Relaxed point defects in Zn2InCuSe4 (I-4)

Each is one defect in a periodic cell, named by the atoms that it adds and removes. Nearby atoms may have rearranged, and its site needn't be the most stable one. Unless it was free, the lattice is the bulk crystal's, which may come from another functional.

In in place of one Se atom (Cu6In7Se23Zn12, charge +2, atomic moments summing to 0.6 μB), relaxed in r2SCAN+rVV10:
48
Lattice="2.857 -8.5709 -5.7066 2.857 8.5709 -5.7066 8.5709 -2.857 5.7066" pbc="T T T"
Zn 5.715 -0.005 -11.393
Zn 5.699 -2.845 -8.591
Se 7.251 1.45 -7.262
Se 7.221 -4.247 -7.2
Se 4.193 -1.495 -7.225
Se 9.929 -1.458 -7.227
Se 4.186 4.18 -7.238
In 5.732 -0.017 -5.785
In 5.642 -5.713 -5.724
Zn 8.633 -2.869 -5.728
Zn 8.573 2.8 -5.739
In 5.638 5.63 -5.699
Se 4.18 1.426 -4.252
Se 7.2 -7.144 -4.198
Se 4.227 -4.198 -4.195
Se 9.973 -4.161 -4.181
Se 7.137 -1.585 -4.236
Se 12.904 -1.518 -4.193
Se 9.963 1.51 -4.188
Se 7.249 4.183 -4.19
Se 4.258 7.217 -4.2
Zn 8.816 -0.3 -3.157
Cu 5.411 3.116 -3.205
Cu 5.757 -8.574 -2.908
Zn 2.869 -5.733 -2.87
Zn 8.64 -5.673 -2.83
Cu 5.711 -2.907 -2.831
Cu 11.442 -2.839 -2.831
Zn 2.791 -0.038 -2.826
Cu 11.448 2.843 -2.841
Zn 8.614 5.712 -2.777
In 6.706 1.368 -1.751
Se 10.102 -7.097 -1.518
Se 7.051 -4.372 -1.512
Se 4.311 -1.47 -1.525
Se 10.044 -1.425 -1.465
Se 1.325 1.367 -1.515
Se 10.133 4.326 -1.504
In 8.613 -8.574 -0.023
Zn 11.421 -5.719 0.004
In 8.512 -2.918 0.024
Zn 11.379 0.026 -0.013
In 8.564 2.875 -0.021
Zn 5.355 -0.315 0.27
Se 10.035 -4.395 1.506
Se 7.102 -1.33 1.53
Se 10.041 1.344 1.508
Cu 8.6 0.014 2.859

In in place of one Se atom (Cu6In7Se23Zn12, charge -2, atomic moments summing to 0.6 μB), relaxed in r2SCAN+rVV10:
48
Lattice="2.857 -8.5709 -5.7066 2.857 8.5709 -5.7066 8.5709 -2.857 5.7066" pbc="T T T"
Zn 5.681 -2.866 -8.577
Zn 5.701 2.836 -8.554
Cu 8.527 -0.095 -8.468
Se 4.151 4.187 -7.255
Se 7.181 -4.24 -7.219
Se 4.199 -1.485 -7.209
Se 9.958 -1.545 -7.21
Se 7.184 1.445 -7.176
In 5.743 -5.734 -5.662
Zn 8.655 -2.988 -5.719
In 5.716 -0.061 -5.661
Zn 8.571 2.823 -5.689
Zn 2.885 8.51 -5.718
Se 7.217 -1.661 -4.304
Se 4.107 1.478 -4.331
Se 10.046 1.47 -4.292
Se 4.225 -4.199 -4.175
Se 10.01 -4.231 -4.167
Se 12.938 -1.547 -4.212
Se 7.177 4.216 -4.236
Se 4.256 7.173 -4.192
Se 7.09 -7.197 -4.003
Cu 5.426 3.059 -3.155
Zn 8.557 0.003 -2.997
Cu 11.452 -2.859 -2.853
Zn 8.584 -5.641 -2.825
Cu 5.688 -2.814 -2.832
Zn 2.878 -0.027 -2.826
Zn 8.644 5.613 -2.8
In 6.726 1.285 -1.898
Se 10.137 -7.095 -1.557
Se 10.028 -1.417 -1.588
Se 7.034 -4.311 -1.468
Se 1.386 1.363 -1.468
Se 4.381 -1.34 -1.445
Se 10.118 4.275 -1.442
In 8.648 -8.601 -0.068
In 2.842 -2.882 -0.104
Zn 11.289 0.008 -0.079
In 8.37 2.568 -0.144
Zn 11.417 -5.716 0.006
In 8.538 -2.797 0.013
Zn 5.727 0.217 0.136
Se 10.038 -4.353 1.495
Se 10.069 1.325 1.533
Se 7.056 -1.36 1.565
Cu 8.561 -5.699 2.83
Cu 8.626 -0.065 2.836

In in place of one Cu atom (Cu5In7Se24Zn12, charge +2), relaxed in r2SCAN+rVV10:
48
Lattice="2.857 -8.5709 -5.7066 2.857 8.5709 -5.7066 8.5709 -2.857 5.7066" pbc="T T T"
Zn 5.668 -2.805 -8.628
Se 4.185 -1.491 -7.224
Se 9.918 -1.459 -7.21
Se 7.227 1.485 -7.246
Se 4.195 4.233 -7.247
Se 7.124 -4.151 -7.096
In 5.79 -0.078 -5.801
Zn 14.269 -2.849 -5.698
In 5.624 -5.79 -5.624
Zn 8.661 -2.801 -5.639
Se 4.142 1.393 -4.318
Se 7.292 4.314 -4.309
Se 7.197 -7.223 -4.176
Se 4.227 -4.192 -4.183
Se 9.955 -4.205 -4.16
Se 7.18 -1.531 -4.185
Se 12.897 -1.516 -4.197
Se 9.964 1.512 -4.203
Se 4.244 7.25 -4.19
Cu 5.723 -8.565 -2.853
Zn 2.843 -5.719 -2.874
Cu 5.718 -2.881 -2.857
Cu 11.442 -2.854 -2.857
Zn 8.642 -0.061 -2.929
In 5.715 2.851 -2.862
Zn 8.579 -5.724 -2.824
Zn 2.787 -0.068 -2.797
Se 10.094 -7.097 -1.511
Se 7.066 -4.33 -1.52
Se 4.378 -1.396 -1.531
Se 10.084 -1.403 -1.512
Se 1.322 1.377 -1.52
Se 10.109 4.324 -1.52
Se 7.168 1.278 -1.397
Zn 5.786 -5.783 -0.07
In 2.774 -2.793 -0.072
Zn 11.367 0.068 -0.073
In 8.597 -8.564 -0.001
Zn 11.42 -5.725 0.004
In 8.564 -2.866 0
Zn 5.632 -0.069 0.063
In 8.638 2.936 0.071
Se 10.038 -4.379 1.495
Se 7.108 -1.341 1.51
Se 10.043 1.328 1.518
Cu 8.577 -5.716 2.831
Zn 5.777 -2.789 2.932
Cu 8.559 0.005 2.852

In in place of one Cu atom (Cu5In7Se24Zn12, charge +1, atomic moments summing to 0.7 μB), relaxed in r2SCAN+rVV10:
48
Lattice="2.857 -8.5709 -5.7066 2.857 8.5709 -5.7066 8.5709 -2.857 5.7066" pbc="T T T"
Zn 5.687 -2.807 -8.602
Zn 5.686 2.847 -8.559
Se 4.168 -1.495 -7.242
Se 9.92 -1.473 -7.211
Se 7.218 1.469 -7.242
Se 4.188 4.239 -7.231
Se 7.074 -4.099 -7.037
In 5.746 -0.076 -5.791
Zn 14.275 -2.855 -5.701
In 5.632 -5.754 -5.617
Zn 8.627 -2.79 -5.635
Se 4.09 1.363 -4.373
Se 7.357 4.379 -4.385
Se 7.197 -7.235 -4.187
Se 4.198 -4.189 -4.156
Se 9.955 -4.209 -4.186
Se 7.168 -1.501 -4.174
Se 12.896 -1.521 -4.2
Se 9.938 1.51 -4.212
Se 4.248 7.243 -4.196
Cu 5.724 -8.574 -2.855
Zn 8.588 -5.73 -2.851
Cu 5.711 -2.871 -2.855
Cu 11.434 -2.86 -2.871
Zn 8.625 -0.05 -2.899
Cu 11.412 2.838 -2.87
In 5.744 2.855 -2.856
Zn 2.784 -0.054 -2.843
Se 7.083 -4.333 -1.551
Se 4.378 -1.354 -1.553
Se 10.092 -7.096 -1.509
Se 10.08 -1.416 -1.534
Se 1.341 1.374 -1.504
Se 10.1 4.315 -1.506
Se 7.234 1.22 -1.322
Zn 5.777 -5.761 -0.087
In 2.808 -2.786 -0.083
Zn 11.355 0.046 -0.08
In 8.584 -8.564 -0.001
Zn 11.421 -5.718 0.007
In 8.558 -2.86 -0.005
Zn 5.669 -0.08 0.069
In 8.648 2.893 0.082
Se 10.007 -4.401 1.496
Se 7.139 -1.335 1.538
Se 10.088 1.323 1.544
Zn 5.785 -2.8 2.914
Cu 8.587 0.015 2.869

In in place of one Zn atom (Cu6In7Se24Zn11, charge +1), loosely relaxed in r2SCAN+rVV10:
48
Lattice="2.857 -8.5709 -5.7066 2.857 8.5709 -5.7066 8.5709 -2.857 5.7066" pbc="T T T"
Zn 5.713 -2.871 -8.558
Se 7.246 -4.233 -7.239
Se 4.209 -1.468 -7.233
Se 9.903 -1.5 -7.236
Se 7.298 1.407 -7.143
Se 4.144 4.306 -7.136
In 5.762 -5.743 -5.766
Zn 8.566 -2.862 -5.703
In 5.685 -0.045 -5.656
Se 4.316 -4.128 -4.277
Se 12.821 -1.581 -4.277
Se 7.186 -7.228 -4.199
Se 9.938 -4.214 -4.202
Se 7.211 -1.519 -4.18
Se 4.243 1.513 -4.183
Se 9.958 1.506 -4.18
Se 7.191 4.202 -4.189
Se 4.213 7.24 -4.192
Cu 5.732 -8.598 -2.89
In 2.859 -5.713 -2.864
Zn 8.57 -5.723 -2.856
Zn 2.856 -0.008 -2.852
Cu 5.729 2.849 -2.856
Cu 11.388 -2.885 -2.843
Cu 5.746 -2.839 -2.826
Zn 8.573 -0.001 -2.832
Se 10.088 -7.104 -1.524
Se 7.068 -4.343 -1.509
Se 4.373 -1.38 -1.515
Se 10.086 -1.387 -1.506
Se 1.342 1.383 -1.526
Se 7.059 1.376 -1.509
Se 10.073 4.316 -1.524
In 8.514 -8.54 -0.06
Zn 5.754 -5.672 0.045
Zn 11.386 -5.674 -0.043
In 8.562 -2.851 0
In 2.894 -2.805 0.046
Zn 5.714 0.001 0.002
Zn 11.39 -0.04 0.045
In 8.562 2.851 -0.003
Se 10.048 -4.367 1.505
Se 7.091 -1.344 1.506
Se 10.039 1.349 1.516
Cu 8.566 -5.697 2.826
Zn 5.727 -2.859 2.85
Cu 8.569 -0.004 2.834
Zn 8.591 -2.89 5.655

In in place of one Zn atom (Cu6In7Se24Zn11, charge -1), loosely relaxed in r2SCAN+rVV10:
48
Lattice="2.857 -8.5709 -5.7066 2.857 8.5709 -5.7066 8.5709 -2.857 5.7066" pbc="T T T"
Zn 5.702 -2.942 -8.518
Zn 5.698 2.899 -8.522
Se 7.245 1.487 -7.27
Se 7.289 -4.233 -7.207
Se 4.234 -1.484 -7.225
Se 9.958 -1.472 -7.177
Se 4.177 4.265 -7.193
In 2.942 -8.476 -5.693
In 5.777 -5.682 -5.663
Zn 2.87 -2.836 -5.723
Zn 8.589 -2.838 -5.699
In 5.761 0.013 -5.721
In 5.747 5.671 -5.705
Se 7.219 -7.275 -4.179
Se 4.195 -4.192 -4.199
Se 9.922 -4.213 -4.193
Se 7.194 -1.535 -4.196
Se 4.252 1.509 -4.242
Se 9.886 1.531 -4.206
Se 7.2 4.148 -4.216
Se 12.747 -1.41 -4.057
Se 4.345 7.076 -4.075
Zn 8.564 -5.73 -2.855
Cu 5.704 -2.877 -2.875
Zn 2.905 -0.031 -2.93
Zn 8.561 -0.019 -2.852
Cu 5.707 2.834 -2.87
Zn 8.518 5.709 -2.884
Cu 5.756 -8.591 -2.836
Cu 11.369 -2.915 -2.813
Se 1.509 1.545 -1.711
Se 10.019 4.28 -1.608
Se 10.09 -7.086 -1.506
Se 7.079 -4.321 -1.524
Se 4.354 -1.401 -1.529
Se 10.069 -1.383 -1.498
Se 7.03 1.345 -1.528
In 8.545 -8.506 0.017
Zn 5.724 -5.697 -0.049
In 8.558 -2.836 0.042
Zn 5.688 -0.009 -0.028
Zn 11.417 -0.003 0.004
In 8.542 2.844 -0.008
Se 10.053 -4.399 1.501
Se 7.021 -1.337 1.51
Se 10.035 1.335 1.495
Cu 8.569 -5.746 2.808
Cu 8.502 0.028 2.789

Zn in place of one Cu atom (Cu15In16Se64Zn33, charge +1), relaxed in r2SCAN+rVV10:
128
Lattice="0 -11.4279 -11.4132 -11.4279 0 -11.4132 11.4279 0 -11.4132" pbc="T T T"
Se 1.516 -9.953 -30.054
Se -1.493 -9.948 -27.059
Se 1.492 -7.198 -27.058
Se 4.247 -9.917 -27.026
Zn -0.001 -8.574 -25.677
Se 1.379 -10.063 -24.304
Se -4.383 -10.049 -24.342
Se 7.062 -10.045 -24.338
Se -1.381 -7.082 -24.303
Se 4.381 -7.097 -24.343
Se 1.344 -4.322 -24.334
In -2.899 -8.615 -22.784
In 2.895 -8.531 -22.784
Zn 0.031 -5.688 -22.805
Se -7.092 -10.083 -21.319
Se -1.374 -10.087 -21.306
Se 4.337 -10.094 -21.318
Se 10.048 -10.088 -21.323
Se -4.338 -7.051 -21.316
Se 1.372 -7.059 -21.304
Se 7.09 -7.061 -21.319
Se -1.383 -4.374 -21.321
Se 4.335 -4.374 -21.318
Se 1.375 -1.344 -21.318
Zn -5.718 -8.574 -19.967
Zn 5.717 -8.572 -19.968
Cu -2.856 -5.713 -19.969
Cu 2.861 -5.713 -19.968
Zn -5.715 -2.859 -19.969
Zn 0.004 -2.863 -19.972
Zn 5.714 -2.86 -19.97
Zn -0.003 -8.574 -19.944
Se -4.202 -9.953 -18.631
Se 1.511 -9.959 -18.625
Se 7.227 -9.962 -18.627
Se -7.229 -7.184 -18.626
Se -1.514 -7.185 -18.626
Se 4.202 -7.194 -18.632
Se 9.915 -7.197 -18.646
Se -4.202 -4.24 -18.631
Se 1.51 -4.244 -18.629
Se 7.226 -4.245 -18.631
Se -1.516 -1.475 -18.634
Se 4.202 -1.474 -18.632
Zn -8.543 -8.603 -17.143
Zn -2.856 -8.574 -17.121
Zn 2.853 -8.571 -17.121
Zn 8.541 -8.541 -17.147
In -5.704 -5.717 -17.11
In 0.002 -5.718 -17.11
In 5.702 -5.709 -17.125
Zn -2.856 -2.866 -17.119
Zn 2.87 -2.873 -17.13
In 0.042 -0.043 -17.15
Se -1.48 -9.912 -15.61
Se 4.229 -9.915 -15.61
Se -4.23 -7.229 -15.61
Se 1.479 -7.231 -15.61
Se 7.182 -7.229 -15.614
Se -7.197 -4.204 -15.615
Se -1.478 -4.203 -15.611
Se 4.239 -4.205 -15.607
Se 9.943 -4.185 -15.608
Se -4.234 -1.513 -15.615
Se 1.484 -1.532 -15.608
Se 7.19 -1.513 -15.606
Zn -2.855 -11.425 -14.265
Cu -5.701 -8.572 -14.268
Cu 0 -8.571 -14.267
Cu 5.703 -8.571 -14.27
Zn -2.853 -5.716 -14.26
Zn 2.855 -5.72 -14.266
Zn 8.543 -5.693 -14.298
Cu -5.715 -2.858 -14.271
Cu -0.001 -2.867 -14.264
Cu 5.715 -2.858 -14.263
Zn -8.574 -0.001 -14.26
Zn 2.884 -0.023 -14.298
Zn -8.551 -5.687 -14.231
Zn -2.88 -0.029 -14.232
Se 1.343 -10.046 -12.926
Se -1.344 -7.1 -12.925
Se 4.365 -7.1 -12.925
Se -4.368 -4.329 -12.929
Se 1.345 -4.337 -12.926
Se 7.063 -4.334 -12.921
Se -7.061 -1.389 -12.927
Se -1.346 -1.394 -12.921
Se 4.364 -1.384 -12.921
Se 10.082 -1.382 -12.925
In -2.856 -8.569 -11.411
In 2.853 -8.577 -11.413
Zn -5.703 -5.705 -11.413
Zn -0.003 -5.718 -11.42
Zn 5.703 -5.716 -11.421
In -2.867 -2.869 -11.399
In 2.852 -2.87 -11.41
In -8.564 -2.849 -11.398
In 8.572 -2.848 -11.411
Zn -5.728 -0.014 -11.409
Zn -0.032 -0.03 -11.391
Zn 5.722 -0.002 -11.422
Se 1.38 -7.058 -9.91
Se -1.375 -4.373 -9.905
Se 4.336 -4.373 -9.903
Se -4.336 -1.344 -9.904
Se 1.382 -1.344 -9.906
Se 7.09 -1.344 -9.903
Zn 0.004 -8.576 -8.58
Cu -2.86 -5.713 -8.568
Cu 2.856 -5.717 -8.565
Zn -0.004 -2.856 -8.558
Cu -8.567 -0.004 -8.567
Cu -2.86 -0.003 -8.555
Cu 2.855 0 -8.556
Cu 8.571 0.001 -8.566
Se 1.514 -4.244 -7.219
Se -1.51 -1.473 -7.216
Se 4.2 -1.477 -7.22
In -0.046 -5.678 -5.738
Zn 2.851 -2.85 -5.707
Zn -2.872 -2.844 -5.718
In -5.704 -0.011 -5.712
In -0.006 0.001 -5.696
In 5.7 -0.001 -5.698
Se 1.477 -1.512 -4.198
Cu 0.001 -2.847 -2.852
Zn 0.001 0 -0.007

One Cu vacancy (Cu15In16Se64Zn32, charge -1), relaxed in r2SCAN+rVV10:
127
Lattice="0 -11.4279 -11.4132 -11.4279 0 -11.4132 11.4279 0 -11.4132" pbc="T T T"
Cu 2.852 -11.422 -31.375
Zn 0.002 -8.571 -31.351
Se 1.512 -9.958 -30.022
In -0.036 -11.387 -28.479
In 5.699 -11.416 -28.515
Zn -2.811 -8.62 -28.492
Zn 2.814 -8.521 -28.493
In 0.04 -5.753 -28.484
Se -1.416 -9.857 -26.954
Se 4.219 -9.912 -27.017
Se 1.418 -7.282 -26.958
Zn -2.827 -11.388 -25.728
Cu -5.699 -8.57 -25.678
Cu 5.703 -8.569 -25.678
Zn 2.828 -5.753 -25.728
Cu 0.001 -2.866 -25.682
Zn 2.818 -11.396 -25.616
Zn -2.808 -5.748 -25.621
Se 1.282 -9.974 -24.404
Se -1.275 -7.17 -24.404
Se -4.354 -10.045 -24.333
Se 7.06 -10.043 -24.335
Se 4.356 -7.097 -24.333
Se 1.344 -4.346 -24.343
Zn 0.049 -11.383 -22.872
In 2.814 -8.608 -22.865
In -2.815 -8.531 -22.867
Zn -0.052 -5.756 -22.868
Zn -5.704 -11.418 -22.833
In -8.57 -8.566 -22.815
In 8.57 -8.576 -22.815
Zn -5.705 -5.713 -22.826
Zn 5.703 -5.724 -22.833
In -2.859 -2.865 -22.817
In 2.844 -2.871 -22.832
Se -7.093 -10.086 -21.316
Se -1.38 -10.084 -21.336
Se 4.332 -10.072 -21.327
Se 10.055 -10.081 -21.31
Se -4.329 -7.068 -21.327
Se 1.382 -7.056 -21.334
Se 7.094 -7.055 -21.316
Se -1.37 -4.371 -21.32
Se 4.338 -4.369 -21.318
Se 1.382 -1.343 -21.317
Cu -2.85 -11.42 -19.983
Cu 2.859 -11.425 -19.983
Zn -5.71 -8.569 -19.971
Zn 0.003 -8.573 -20
Zn 5.714 -8.573 -19.969
Cu -8.57 -5.714 -19.965
Cu -2.856 -5.715 -19.981
Cu 2.853 -5.719 -19.982
Cu 8.579 -5.72 -19.962
Zn -5.712 -2.857 -19.969
Zn -0.001 -2.853 -19.965
Zn 5.715 -2.857 -19.968
Cu -2.852 0.001 -19.962
Se -4.203 -9.959 -18.629
Se 1.511 -9.952 -18.636
Se 7.228 -9.947 -18.624
Se -7.225 -7.195 -18.626
Se -1.507 -7.192 -18.638
Se 4.206 -7.184 -18.629
Se 9.92 -7.185 -18.61
Se -4.202 -4.244 -18.63
Se 1.514 -4.242 -18.63
Se 7.226 -4.241 -18.628
Se -1.499 -1.468 -18.617
Se 4.205 -1.474 -18.628
Zn -2.859 -8.568 -17.127
Zn 2.859 -8.572 -17.126
In -5.724 -5.713 -17.118
In -0.006 -5.714 -17.12
In 5.729 -5.726 -17.101
Zn -8.568 -2.863 -17.126
Zn -2.859 -2.849 -17.125
Zn 2.848 -2.847 -17.115
In -5.704 -0.001 -17.117
Se -1.478 -9.915 -15.614
Se 4.24 -9.913 -15.613
Se -4.238 -7.227 -15.613
Se 1.48 -7.225 -15.613
Se 7.212 -7.229 -15.604
Se -7.192 -4.2 -15.609
Se -1.478 -4.199 -15.612
Se 4.236 -4.201 -15.614
Se 9.95 -4.213 -15.614
Se -4.235 -1.513 -15.608
Se 1.483 -1.5 -15.61
Se 7.195 -1.512 -15.616
Cu 0.002 -8.57 -14.267
Zn -2.859 -5.713 -14.265
Zn 2.86 -5.711 -14.259
Cu -5.713 -2.856 -14.265
Cu 5.718 -2.857 -14.267
Cu 0.003 -2.845 -14.268
Zn -8.567 -0.001 -14.265
Zn 8.571 -0.003 -14.26
Se 1.349 -10.044 -12.921
Se -1.347 -7.098 -12.92
Se 4.371 -7.099 -12.921
Se -4.366 -4.332 -12.919
Se 1.347 -4.327 -12.92
Se 7.066 -4.333 -12.926
Se -7.06 -1.383 -12.918
Se -1.343 -1.369 -12.929
Se 4.369 -1.384 -12.923
Se 10.083 -1.387 -12.921
Zn 0.002 -5.713 -11.411
In -2.845 -2.843 -11.419
In 2.859 -2.848 -11.403
Zn 5.708 0 -11.411
Zn 11.425 -0.001 -11.411
Se 1.375 -7.06 -9.896
Se -1.38 -4.369 -9.904
Se 4.336 -4.371 -9.904
Se -4.336 -1.344 -9.905
Se 1.372 -1.34 -9.91
Se 7.096 -1.342 -9.902
Zn 0.005 -2.859 -8.555
Se 1.504 -4.245 -7.208
Se -1.512 -1.472 -7.22
Se 4.205 -1.47 -7.218
Zn -2.847 -2.866 -5.704
In 0.004 -0.001 -5.708
Se 1.48 -1.514 -4.201

Cu in place of one Zn atom (Cu17In16Se64Zn31, charge -1), relaxed in r2SCAN+rVV10:
128
Lattice="0 -11.4279 -11.4132 -11.4279 0 -11.4132 11.4279 0 -11.4132" pbc="T T T"
Se 1.512 -9.946 -30.049
In -0.001 -11.426 -28.548
Se -1.478 -9.915 -27.029
Se 4.238 -9.913 -27.027
Se 1.482 -7.221 -27.024
Zn -2.86 -11.426 -25.68
Cu 0.001 -8.567 -25.683
Zn 2.853 -5.704 -25.665
Se -4.371 -10.044 -24.336
Se 1.349 -10.042 -24.336
Se 7.073 -10.039 -24.333
Se -1.347 -7.095 -24.336
Se 4.369 -7.098 -24.339
Se 1.35 -4.319 -24.333
Zn 5.734 -11.425 -22.829
In -2.863 -8.566 -22.825
In 2.861 -8.566 -22.815
In 8.606 -8.607 -22.781
Zn -0.004 -5.692 -22.831
In 2.821 -2.819 -22.781
Se -7.101 -10.076 -21.321
Se -1.379 -10.08 -21.319
Se 4.341 -10.084 -21.318
Se 10.083 -10.121 -21.334
Se -4.335 -7.054 -21.315
Se 1.375 -7.052 -21.32
Se 7.09 -7.056 -21.329
Se -1.379 -4.356 -21.318
Se 4.338 -4.369 -21.328
Se 1.348 -1.3 -21.337
Cu -2.859 -11.426 -19.972
Cu 2.86 -11.427 -19.971
Cu 8.588 -11.409 -19.987
Zn -5.721 -8.574 -19.978
Zn 0.003 -8.566 -19.965
Zn 5.724 -8.564 -19.971
Zn 11.397 -8.591 -19.999
Cu -2.85 -5.704 -19.978
Cu 2.862 -5.708 -19.976
Cu 8.567 -5.717 -19.977
Zn 5.706 -2.862 -19.972
Zn 0.038 -2.828 -20.002
Cu 2.844 -0.013 -19.988
Se -4.206 -9.951 -18.629
Se 1.508 -9.957 -18.625
Se 7.227 -9.957 -18.632
Se -7.224 -7.186 -18.63
Se -1.511 -7.183 -18.628
Se 4.204 -7.187 -18.63
Se 9.916 -7.189 -18.632
Se -4.202 -4.239 -18.629
Se 1.513 -4.236 -18.633
Se 7.224 -4.24 -18.629
Se -1.51 -1.479 -18.637
Se 4.202 -1.468 -18.634
In 5.709 -11.416 -17.113
Zn -8.577 -8.573 -17.126
Zn -2.853 -8.575 -17.119
Zn 2.859 -8.569 -17.119
Zn 8.567 -8.569 -17.127
In -5.715 -5.712 -17.113
In 0.009 -5.708 -17.117
In 5.713 -5.714 -17.114
In 11.416 -5.716 -17.114
Zn -2.852 -2.85 -17.126
Zn 2.86 -2.855 -17.128
Zn 8.568 -2.858 -17.119
In 5.717 -0.009 -17.113
Se -1.484 -9.912 -15.604
Se 4.231 -9.913 -15.608
Se -4.235 -7.227 -15.612
Se 1.479 -7.224 -15.612
Se 7.193 -7.226 -15.611
Se -7.194 -4.199 -15.612
Se -1.482 -4.204 -15.612
Se 4.236 -4.198 -15.612
Se 9.95 -4.198 -15.609
Se -4.238 -1.513 -15.614
Se 1.478 -1.509 -15.617
Se 7.196 -1.512 -15.609
Cu -5.707 -8.574 -14.262
Cu 0.018 -8.577 -14.258
Cu 5.709 -8.566 -14.264
Zn -2.852 -5.722 -14.253
Zn 2.864 -5.718 -14.261
Zn 8.566 -5.706 -14.26
Cu -5.72 -2.85 -14.262
Cu 0.001 -2.857 -14.27
Cu 5.72 -2.858 -14.264
Cu 11.411 -2.843 -14.252
Zn 2.861 0 -14.266
Zn 2.832 -11.396 -14.226
Zn 8.595 -0.031 -14.227
Se 1.308 -10.068 -12.909
Se -1.35 -7.107 -12.92
Se 4.367 -7.095 -12.914
Se -4.37 -4.329 -12.928
Se 1.346 -4.332 -12.923
Se 7.063 -4.329 -12.913
Se -7.072 -1.387 -12.92
Se -1.349 -1.385 -12.922
Se 4.371 -1.383 -12.921
Se 10.12 -1.354 -12.905
Cu -0.002 -11.422 -11.415
In 2.819 -8.604 -11.446
Zn -5.715 -5.712 -11.415
Zn 0.002 -5.734 -11.416
Zn 5.714 -5.711 -11.418
In -2.864 -2.861 -11.404
In 2.859 -2.862 -11.411
In 8.609 -2.821 -11.443
Zn -5.736 0 -11.417
Zn -0.001 0.001 -11.417
Se 1.383 -7.067 -9.906
Se -1.376 -4.374 -9.908
Se 4.337 -4.37 -9.901
Se -4.341 -1.341 -9.906
Se 1.378 -1.346 -9.905
Se 7.102 -1.347 -9.906
Cu 2.853 -5.717 -8.563
Zn -0.003 -2.861 -8.552
Zn 5.723 -2.85 -8.563
Se 1.51 -4.243 -7.214
Se -1.509 -1.47 -7.213
Se 4.207 -1.475 -7.216
Zn 2.85 -2.85 -5.705
In -0.002 0 -5.68
Se 1.484 -1.512 -4.189
